Relaxed structures: Fd-3m ZrW2(111) on P63/mmc La(0001)

4 cells of ZrW2(111) on 9 of La(0001), with [01-1] along [11-20]; the film is strained by +4.6% and +4.6% in the plane and −3.1% along its normal. The learned potential PET-MAD placed the film on the substrate, for up to three pairs of terminations. DFT then relaxed up to 6 Å on each side of the interface, with the rest of the substrate held and the rest of the film rigid, and the same atoms of each slab alone.

The interface (36 La, 48 W and 24 Zr atoms), relaxed in r2SCAN+rVV10:
108
Lattice="11.2508 0 0 -5.6254 9.7435 0 0 0 35.84" pbc="T T F"
La 0.004 2.159 6.886
La 3.754 2.159 6.886
La 7.505 2.159 6.886
La -1.871 5.407 6.886
La 1.879 5.407 6.886
La 5.629 5.407 6.886
La -3.746 8.655 6.886
La 0.004 8.655 6.886
La 3.754 8.655 6.886
La -1.863 3.236 9.655
La 1.887 3.236 9.655
La 5.638 3.236 9.655
La -3.738 6.484 9.655
La 0.012 6.484 9.655
La 3.762 6.484 9.655
La -5.613 9.732 9.655
La -1.863 9.732 9.655
La 1.887 9.732 9.655
La -0.042 4.383 12.499
La 3.787 4.391 12.545
La 5.523 1.116 12.635
La 7.49 4.342 12.589
La 1.837 7.554 12.616
La 5.641 7.645 12.59
La 1.805 1.054 12.699
La 9.405 1.078 12.726
La -1.848 7.579 12.706
La 7.153 0.207 15.532
La 1.735 3.424 15.525
La 5.63 3.689 15.604
La -1.883 4.085 15.577
La 3.983 7.315 15.555
La 10.527 0.899 16.335
La 0.616 6.628 16.261
La 3.8 0.81 16.386
La 7.145 6.813 16.39
W 6.924 1.435 18.227
W -0.043 3.802 18.236
W 2.727 3.82 18.21
W 8.277 3.8 18.246
W 4.105 6.225 18.224
W 2.743 8.641 18.239
W 5.566 3.785 18.326
W -1.501 6.189 18.322
W -0.028 8.72 18.327
W 1.382 1.514 18.38
W 5.436 8.55 18.407
W -2.765 8.605 18.455
Zr 4.158 1.369 19.848
Zr 9.77 1.366 19.791
Zr 1.314 6.249 19.819
Zr 6.958 6.229 19.849
W 4.12 4.628 20.346
W -1.479 4.589 20.366
W -4.292 9.49 20.363
W 1.358 9.505 20.37
Zr 1.333 3.011 20.899
Zr 6.971 2.982 20.876
Zr -1.474 7.856 20.928
Zr 4.126 7.851 20.905
W -0.074 0.558 22.474
W 2.737 0.562 22.482
W 5.552 0.563 22.478
W 8.37 0.562 22.468
W -1.48 2.986 22.467
W 4.15 2.994 22.475
W -2.892 5.425 22.478
W -0.072 5.422 22.479
W 2.733 5.431 22.473
W 5.553 5.423 22.474
W -4.298 7.865 22.481
W 1.336 7.866 22.48
Zr 1.331 2.993 24.077
Zr 6.957 2.993 24.077
Zr -1.481 7.865 24.077
Zr 4.144 7.865 24.077
W 4.145 1.371 24.586
W 9.771 1.371 24.586
W 1.333 6.243 24.586
W 6.958 6.243 24.586
Zr -1.479 4.618 25.108
Zr 4.146 4.618 25.108
Zr -4.292 9.49 25.108
Zr 1.334 9.49 25.108
W -0.073 2.187 26.736
W 2.742 2.185 26.736
W 5.553 2.187 26.736
W 8.368 2.185 26.736
W 1.334 4.622 26.737
W 6.959 4.622 26.737
W -2.885 7.059 26.736
W -0.07 7.057 26.736
W 2.74 7.059 26.736
W 5.555 7.057 26.736
W -1.479 9.494 26.737
W 4.146 9.494 26.737
Zr -1.474 4.625 28.212
Zr 4.152 4.625 28.212
Zr -4.287 9.496 28.212
Zr 1.339 9.496 28.212
W 1.33 2.998 28.683
W 6.956 2.998 28.683
W -1.483 7.87 28.683
W 4.143 7.87 28.683
Zr 4.142 1.376 29.141
Zr 9.767 1.376 29.141
Zr 1.329 6.248 29.141
Zr 6.955 6.248 29.141

The strained slab of Fd-3m ZrW2(111) alone (48 W and 24 Zr atoms), relaxed in r2SCAN+rVV10:
72
Lattice="11.2508 0 0 -5.6254 9.7435 0 0 0 24" pbc="T T F"
W 1.317 1.476 6.64
W 6.942 1.476 6.64
W -0.011 3.796 6.634
W 2.662 3.806 6.64
W 5.614 3.796 6.634
W 8.287 3.806 6.641
W -1.496 6.348 6.64
W 4.129 6.347 6.64
W -2.824 8.668 6.633
W -0.151 8.678 6.64
W 2.802 8.667 6.634
W 5.475 8.677 6.641
Zr 4.134 1.402 8.014
Zr 9.76 1.402 8.014
Zr 1.322 6.274 8.014
Zr 6.947 6.274 8.014
W -1.493 4.652 8.599
W 4.132 4.652 8.599
W -4.306 9.523 8.599
W 1.319 9.523 8.599
Zr 1.319 3.028 9.157
Zr 6.944 3.028 9.157
Zr -1.494 7.899 9.157
Zr 4.132 7.899 9.157
W -0.092 0.595 10.734
W 2.727 0.591 10.735
W 5.533 0.595 10.734
W 8.352 0.591 10.735
W -1.492 3.027 10.735
W 4.133 3.027 10.735
W -2.905 5.467 10.734
W -0.086 5.463 10.735
W 2.72 5.467 10.734
W 5.54 5.463 10.735
W -4.305 7.899 10.735
W 1.32 7.899 10.735
Zr 1.315 3.029 12.34
Zr 6.941 3.029 12.34
Zr -1.497 7.901 12.34
Zr 4.128 7.901 12.34
W 4.129 1.407 12.849
W 9.755 1.407 12.849
W 1.317 6.279 12.849
W 6.942 6.279 12.849
Zr -1.495 4.654 13.371
Zr 4.13 4.654 13.371
Zr -4.308 9.526 13.371
Zr 1.317 9.526 13.371
W -0.089 2.223 14.999
W 2.726 2.221 14.998
W 5.537 2.223 14.999
W 8.352 2.221 14.998
W 1.318 4.658 15
W 6.943 4.658 15
W -2.901 7.095 14.999
W -0.086 7.093 14.998
W 2.724 7.095 14.999
W 5.539 7.093 14.998
W -1.495 9.53 15
W 4.13 9.53 15
Zr -1.49 4.661 16.474
Zr 4.136 4.661 16.474
Zr -4.303 9.533 16.474
Zr 1.323 9.533 16.474
W 1.314 3.034 16.946
W 6.94 3.034 16.946
W -1.498 7.906 16.946
W 4.127 7.906 16.946
Zr 4.126 1.413 17.404
Zr 9.751 1.413 17.404
Zr 1.313 6.284 17.404
Zr 6.939 6.284 17.404

The interface (36 La, 48 W and 24 Zr atoms), relaxed in r2SCAN+rVV10:
108
Lattice="11.2508 0 0 -5.6254 9.7435 0 0 0 35.84" pbc="T T F"
La 0.004 2.159 6.89
La 3.754 2.159 6.89
La 7.505 2.159 6.89
La -1.871 5.407 6.89
La 1.879 5.407 6.89
La 5.629 5.407 6.89
La -3.746 8.655 6.89
La 0.004 8.655 6.89
La 3.754 8.655 6.89
La -1.863 3.236 9.659
La 1.887 3.236 9.659
La 5.638 3.236 9.659
La -3.738 6.484 9.659
La 0.012 6.484 9.659
La 3.762 6.484 9.659
La -5.613 9.732 9.659
La -1.863 9.732 9.659
La 1.887 9.732 9.659
La 9.37 0.775 12.362
La 0.254 4.474 12.365
La 7.265 4.458 12.368
La 1.731 1.157 12.589
La 5.758 1.156 12.578
La -1.88 7.415 12.581
La 3.753 4.052 13.23
La 1.589 7.732 13.247
La 5.858 7.699 13.231
La 9.37 3.238 14.238
La -1.874 9.727 15.574
La 3.721 6.496 15.723
La 0.916 1.618 15.783
La 6.561 1.62 15.754
La 0.926 4.873 15.823
La 6.529 4.875 15.838
La -1.887 6.476 15.755
La 3.728 9.727 15.823
Zr 3.731 3.26 17.111
Zr 0.94 8.102 17.112
Zr 6.529 8.105 17.111
Zr 9.359 3.241 17.201
W 2.371 0.779 18.525
W 5.105 0.781 18.516
W -1.89 8.154 18.516
W 7.951 0.769 18.569
W 10.766 0.764 18.57
W 0.956 3.259 18.57
W 6.513 3.254 18.564
W -0.456 5.695 18.569
W 2.315 5.669 18.554
W 5.149 5.671 18.553
W 7.924 5.698 18.565
W 3.734 8.126 18.554
Zr 3.734 3.238 20.153
Zr 9.359 3.24 20.184
Zr 0.919 8.112 20.154
Zr 6.548 8.113 20.153
W 0.925 1.613 20.649
W 6.545 1.614 20.648
W -1.891 6.489 20.648
W 3.735 6.487 20.661
Zr 0.924 4.867 21.183
Zr 6.544 4.865 21.183
Zr -1.89 9.734 21.163
Zr 3.733 9.732 21.184
W -0.484 2.427 22.768
W 2.326 2.431 22.769
W 5.142 2.427 22.768
W 7.952 2.431 22.769
W -1.892 4.862 22.77
W 3.734 4.862 22.77
W -3.296 7.299 22.768
W -0.486 7.303 22.769
W 2.329 7.299 22.768
W 5.139 7.303 22.769
W -4.705 9.734 22.77
W 0.921 9.734 22.77
Zr 0.924 4.862 24.376
Zr 6.549 4.862 24.376
Zr -1.889 9.734 24.376
Zr 3.737 9.734 24.376
W 3.735 3.242 24.895
W 9.361 3.242 24.895
W 0.923 8.114 24.895
W 6.548 8.114 24.895
Zr 0.923 1.616 25.432
Zr 6.548 1.616 25.432
Zr -1.89 6.488 25.432
Zr 3.735 6.488 25.432
W 3.736 1.625 27.053
W 9.361 1.625 27.053
W -0.49 4.054 27.052
W 2.337 4.052 27.051
W 5.136 4.054 27.052
W 7.963 4.052 27.051
W 0.923 6.497 27.053
W 6.548 6.497 27.053
W -3.302 8.926 27.052
W -0.475 8.924 27.051
W 2.323 8.926 27.052
W 5.15 8.924 27.051
Zr 0.92 1.628 28.439
Zr 6.546 1.628 28.439
Zr -1.893 6.5 28.439
Zr 3.733 6.5 28.439
W 0.918 4.867 28.939
W 6.543 4.867 28.939
W -1.895 9.739 28.939
W 3.731 9.739 28.939

The strained slab of Fd-3m ZrW2(111) alone (48 W and 24 Zr atoms), relaxed in r2SCAN+rVV10:
72
Lattice="11.2508 0 0 -5.6254 9.7435 0 0 0 25.6" pbc="T T F"
Zr 3.744 3.237 6.93
Zr 9.369 3.237 6.93
Zr 0.931 8.109 6.93
Zr 6.556 8.109 6.93
W 2.364 0.785 8.269
W 5.086 0.79 8.287
W 7.99 0.785 8.269
W 10.711 0.79 8.287
W 0.907 3.297 8.287
W 6.533 3.296 8.287
W -0.449 5.656 8.269
W 2.273 5.662 8.287
W 5.177 5.656 8.269
W 7.899 5.662 8.287
W -1.905 8.168 8.287
W 3.72 8.168 8.287
Zr 3.722 3.248 9.878
Zr 9.347 3.248 9.878
Zr 0.909 8.12 9.878
Zr 6.535 8.12 9.878
W 0.905 1.627 10.338
W 6.53 1.627 10.338
W -1.908 6.498 10.338
W 3.717 6.498 10.338
Zr 3.713 0.006 10.902
Zr 9.338 0.006 10.902
Zr 0.9 4.877 10.902
Zr 6.525 4.877 10.902
W 0.906 0.001 12.483
W 6.531 0.001 12.483
W -0.499 2.437 12.481
W 2.311 2.441 12.482
W 5.126 2.437 12.481
W 7.937 2.441 12.482
W -1.907 4.873 12.483
W 3.718 4.873 12.483
W -3.312 7.309 12.481
W -0.501 7.313 12.482
W 2.314 7.309 12.481
W 5.124 7.313 12.482
Zr 3.721 0.001 14.089
Zr 9.347 0.001 14.089
Zr 0.909 4.872 14.089
Zr 6.534 4.872 14.089
W 3.72 3.253 14.608
W 9.346 3.253 14.608
W 0.908 8.124 14.608
W 6.533 8.124 14.608
Zr 0.907 1.626 15.145
Zr 6.533 1.626 15.145
Zr -1.905 6.498 15.145
Zr 3.72 6.498 15.145
W 3.72 1.635 16.766
W 9.346 1.635 16.766
W -0.505 4.064 16.765
W 2.322 4.062 16.764
W 5.12 4.064 16.765
W 7.948 4.062 16.764
W 0.908 6.507 16.766
W 6.533 6.507 16.766
W -3.318 8.936 16.765
W -0.49 8.934 16.764
W 2.308 8.936 16.765
W 5.135 8.934 16.764
Zr 0.905 1.638 18.152
Zr 6.53 1.638 18.152
Zr -1.908 6.51 18.152
Zr 3.718 6.51 18.152
W 3.715 0.006 18.652
W 9.341 0.006 18.652
W 0.903 4.877 18.652
W 6.528 4.877 18.652

The interface (36 La, 48 W and 24 Zr atoms), relaxed in r2SCAN+rVV10:
108
Lattice="11.2508 0 0 -5.6254 9.7435 0 0 0 35.84" pbc="T T F"
La 0.004 2.159 7.035
La 3.754 2.159 7.035
La 7.505 2.159 7.035
La -1.871 5.407 7.035
La 1.879 5.407 7.035
La 5.629 5.407 7.035
La -3.746 8.655 7.035
La 0.004 8.655 7.035
La 3.754 8.655 7.035
La -1.863 3.236 9.804
La 1.887 3.236 9.804
La 5.638 3.236 9.804
La -3.738 6.484 9.804
La 0.012 6.484 9.804
La 3.762 6.484 9.804
La -5.613 9.732 9.804
La -1.863 9.732 9.804
La 1.887 9.732 9.804
La 0.149 8.443 12.681
La -3.845 8.56 12.744
La 3.743 2.036 12.904
La 1.861 5.225 12.928
La 7.529 1.957 13.003
La 5.771 5.197 12.957
La -1.852 5.28 13.014
La 0.033 1.998 13.072
La 3.784 8.463 13.085
La -1.843 7.911 15.536
La 2.08 0.901 15.832
La 5.515 0.901 15.79
La 3.847 4.256 15.855
La 5.942 7.491 15.901
La 1.587 7.551 15.869
La 7.805 4.297 16.01
La 0.025 4.41 16.009
La 9.404 0.891 16.11
Zr 0.848 2.08 18.209
Zr 6.488 2.092 18.234
Zr -1.938 6.885 18.222
Zr 3.681 6.914 18.228
W -1.967 3.649 18.506
W 3.633 3.605 18.535
W -4.767 8.613 18.503
W 0.872 8.607 18.498
Zr 3.68 0.43 19.086
Zr 0.905 5.348 19.136
Zr 6.452 5.32 19.115
Zr 9.279 0.377 19.169
W 0.857 0.425 20.619
W 6.473 0.425 20.623
W -0.561 2.875 20.625
W 2.259 2.868 20.627
W 5.074 2.873 20.632
W 7.894 2.876 20.634
W -1.954 5.305 20.621
W 3.676 5.303 20.633
W -3.363 7.746 20.616
W -0.546 7.75 20.617
W 2.258 7.741 20.628
W 5.087 7.736 20.628
Zr 3.666 0.433 22.211
Zr 9.293 0.432 22.223
Zr 0.854 5.307 22.218
Zr 6.485 5.306 22.216
W 0.851 2.056 22.749
W 6.482 2.057 22.748
W -1.957 6.932 22.74
W 3.668 6.93 22.748
Zr -1.956 3.682 23.24
Zr 3.669 3.682 23.24
Zr -4.769 8.554 23.24
Zr 0.857 8.554 23.24
W -0.552 1.244 24.861
W 2.268 1.244 24.861
W 5.073 1.244 24.861
W 7.893 1.244 24.861
W 0.857 3.68 24.863
W 6.483 3.68 24.863
W -3.365 6.115 24.861
W -0.545 6.116 24.861
W 2.26 6.115 24.861
W 5.081 6.116 24.861
W -1.955 8.552 24.863
W 3.67 8.552 24.863
Zr -1.957 3.679 26.473
Zr 3.669 3.679 26.473
Zr -4.769 8.551 26.473
Zr 0.856 8.551 26.473
W 3.671 0.433 26.989
W 9.296 0.433 26.989
W 0.858 5.304 26.989
W 6.484 5.304 26.989
Zr 0.858 2.056 27.6
Zr 6.483 2.056 27.6
Zr -1.955 6.928 27.6
Zr 3.67 6.928 27.6
W 3.662 2.102 28.989
W 9.288 2.102 28.989
W -0.591 4.465 28.991
W 2.301 4.464 28.991
W 5.034 4.465 28.991
W 7.927 4.464 28.991
W 0.85 6.974 28.989
W 6.475 6.974 28.989
W -3.404 9.336 28.991
W -0.511 9.335 28.991
W 2.221 9.336 28.991
W 5.114 9.335 28.991

The strained slab of Fd-3m ZrW2(111) alone (48 W and 24 Zr atoms), relaxed in r2SCAN+rVV10:
72
Lattice="11.2508 0 0 -5.6254 9.7435 0 0 0 24" pbc="T T F"
Zr 0.962 2.485 6.628
Zr 6.587 2.485 6.628
Zr -1.851 7.356 6.628
Zr 3.774 7.356 6.628
W -1.844 4.104 7.097
W 3.781 4.104 7.097
W -4.657 8.976 7.097
W 0.968 8.976 7.097
Zr 3.779 0.858 7.563
Zr 9.405 0.858 7.563
Zr 0.967 5.729 7.563
Zr 6.592 5.729 7.563
W 0.968 0.863 9.037
W 6.593 0.863 9.037
W -0.435 3.29 9.041
W 2.369 3.289 9.038
W 5.191 3.29 9.041
W 7.994 3.289 9.038
W -1.845 5.734 9.037
W 3.781 5.734 9.037
W -3.247 8.162 9.041
W -0.444 8.161 9.038
W 2.378 8.162 9.041
W 5.182 8.161 9.038
Zr 3.775 0.859 10.643
Zr 9.401 0.859 10.643
Zr 0.963 5.731 10.643
Zr 6.588 5.731 10.643
W 0.964 2.482 11.154
W 6.59 2.482 11.154
W -1.849 7.354 11.154
W 3.777 7.354 11.154
Zr -1.847 4.106 11.652
Zr 3.779 4.106 11.652
Zr -4.66 8.978 11.652
Zr 0.966 8.978 11.652
W -0.443 1.667 13.274
W 2.377 1.667 13.274
W 5.182 1.667 13.274
W 8.003 1.667 13.274
W 0.967 4.104 13.275
W 6.592 4.104 13.275
W -3.256 6.539 13.274
W -0.436 6.539 13.274
W 2.37 6.539 13.274
W 5.19 6.539 13.274
W -1.846 8.976 13.275
W 3.779 8.976 13.275
Zr -1.847 4.102 14.885
Zr 3.778 4.102 14.885
Zr -4.66 8.974 14.885
Zr 0.965 8.974 14.885
W 3.78 0.856 15.401
W 9.406 0.856 15.401
W 0.968 5.728 15.401
W 6.593 5.728 15.401
Zr 0.967 2.479 16.012
Zr 6.592 2.479 16.012
Zr -1.846 7.351 16.012
Zr 3.779 7.351 16.012
W 2.331 0.017 17.404
W 5.223 0.015 17.404
W 7.956 0.017 17.404
W 10.849 0.015 17.404
W 3.772 2.526 17.401
W 9.397 2.526 17.401
W -0.482 4.888 17.404
W 2.411 4.887 17.404
W 5.143 4.888 17.404
W 8.036 4.887 17.404
W 0.959 7.397 17.401
W 6.584 7.397 17.401
